Relaxed structures from a DFT study of the reaction SiMe3(NMe2) → SiMe3* + NMe2* (dissociative adsorption) on bare bixbyite In2O3(111)

They can include metastable forms and reference structures, such as a clean host or a free molecule. Learned potentials proposed many of the starting structures, and made any amorphous part.

A slab (C5H15In48NO72Si), relaxed in r2SCAN+rVV10 with the first 40 atoms held:
142
Lattice="14.3236 0 0 -7.1618 12.4046 0 0 0 25" pbc="T T F"
O -0.072 6.263 6
O 1.769 9.211 6
O -1.705 9.331 6
O 3.417 6.01 6.369
O -3.668 6.436 6.37
O 0.243 12.359 6.369
O 10.505 0.03 6.508
O 8.788 2.981 6.468
O 1.933 3.287 6.508
O 5.347 3.3 6.468
O 7.343 6.12 6.468
O 9.039 9.083 6.508
In -0.003 8.268 6.784
In 6.966 1.944 6.857
In 9.152 5.06 6.857
In 5.36 5.396 6.857
In -1.804 5.543 6.966
In 3.259 8.071 6.965
In -1.462 11.191 6.966
In 10.611 2.016 7.104
In 3.6 2.203 7.105
In 1.517 5.307 7.093
In 7.268 8.181 7.105
In -3.327 8.433 7.094
In 1.802 11.065 7.093
In 0.326 2.225 7.333
In -5.4 11.005 7.333
In 5.066 11.575 7.333
O 1.904 0.682 7.372
O 12.776 1.308 7.37
O 6.798 10.41 7.373
O 5.116 0.781 7.595
O 11.084 4.04 7.595
O 5.277 7.579 7.595
O -0.346 4.232 7.854
O 3.665 9.989 7.854
O -3.326 10.585 7.854
O 1.596 7.308 8.069
O -1.633 7.364 8.07
O 0.03 10.132 8.069
O 8.8 5.195 8.938
O 7.209 2.207 8.952
O 5.456 5.057 8.952
O 10.527 1.83 9.226
O 3.473 2.37 9.241
O 7.487 8.209 9.228
O 1.978 11.641 9.332
O 1.923 4.85 9.386
O -3.918 8.303 9.364
O 0.287 1.979 9.481
O -5.602 11.146 9.472
O 5.284 11.686 9.478
In 10.517 4.011 9.73
In 2.036 0.828 9.829
In 5.375 1.256 9.795
In 5.596 7.135 9.75
In 6.842 10.209 9.8
In 12.553 1.342 9.887
In -0.006 4.119 9.976
In 7.159 4.154 9.959
In -3.585 10.337 9.977
In 3.568 10.358 9.986
In 8.703 1.154 10.141
In 1.741 6.899 10.111
In -2.044 7.45 10.116
In 0.304 10.477 10.13
In 3.809 4.273 10.169
In 8.969 6.989 10.183
O -0.313 6.249 10.493
O 1.888 8.979 10.453
O -1.584 9.534 10.463
O -1.951 3.411 10.582
O 5.173 9.036 10.572
O -3.282 12.385 10.605
O 10.859 5.895 10.709
O 3.805 6.446 10.703
O 6.849 0.057 10.778
O 8.869 3.315 10.945
O 5.518 3.117 10.974
O 7.092 6.091 10.984
O 1.578 0.928 11.901
O 7.128 10.515 11.852
O 12.706 0.992 11.974
O 9.148 0.833 12.148
O -3.827 10.101 12.111
O 3.492 10.668 12.116
O 0.293 3.953 12.151
O 3.259 4.222 12.32
O 9.202 7.513 12.33
O 0.377 10.193 12.495
In -0.33 6.044 12.62
O 1.558 6.913 12.575
O -1.898 7.597 12.579
In 2.109 9.056 12.584
In -1.736 9.697 12.603
In -1.653 2.99 12.779
In 10.723 6.105 12.834
In 3.742 6.228 12.831
In 5.341 9.602 12.844
In 1.86 2.747 12.905
In -3.778 12.233 12.862
In 8.977 2.907 13.021
In 8.629 9.488 12.978
In 0.176 12.4 13.045
In 5.234 3.169 13.076
In 7.359 6.333 13.083
In 7.119 12.339 13.056
In 10.867 0.137 13.251
O -1.938 4.997 13.45
O 3.832 8.2 13.435
O -1.801 11.609 13.437
O 7.031 2.156 13.47
O 8.994 5.005 13.478
O 5.552 5.263 13.475
O 3.664 1.837 13.58
O 6.922 8.325 13.584
O 10.89 2.305 13.672
O -5.471 11.377 13.92
O 5.409 11.446 13.975
O 0.097 2.001 14.103
H 2.378 10.034 14.684
N 1.862 12.105 14.659
H 8.734 1.704 15.324
C 1.948 10.809 15.331
H 1.559 4.23 15.584
C 8.866 0.7 15.727
H 0.976 10.452 15.696
Si 0.137 2.192 15.774
H 2.564 2.77 15.779
H -1.493 4.066 15.87
H 12.018 2.518 16.014
C 1.641 3.264 16.102
H 2.633 10.854 16.187
H -5.981 12.401 16.213
H 7.982 0.49 16.344
C -1.411 3.07 16.314
H 6.588 12.308 16.308
H 9.742 0.717 16.389
C 0.291 0.523 16.567
H 1.753 3.495 17.164
H -1.427 3.181 17.402
H 0.338 0.604 17.656
